Relaxed crystal structures

C3Sb (P-3m1), relaxed in r2SCAN+rVV10:
{"group": "P-3m1", "cell": {"a": 4.237, "c": 8.798}, "sites": [["Sb", "2d", "1/3", "2/3", 0.411], ["C", "6g", 0.3333, 0, 0]]}

Li2C6Te (P-3m1), relaxed in r2SCAN+rVV10:
{"group": "P-3m1", "cell": {"a": 4.271, "c": 7.824}, "sites": [["Li", "2d", "1/3", "2/3", 0.3764], ["Te", "1b", 0, 0, 0.5], ["C", "6g", 0.3336, 0, 0]]}

InC3Te (P-6m2), relaxed in r2SCAN+rVV10:
{"group": "P-6m2", "cell": {"a": 4.258, "c": 12.812}, "sites": [["Te", "2g", 0, 0, 0.2817], ["In", "2h", "1/3", "2/3", 0.3917], ["C", "6l", 0.3335, 0, 0]]}
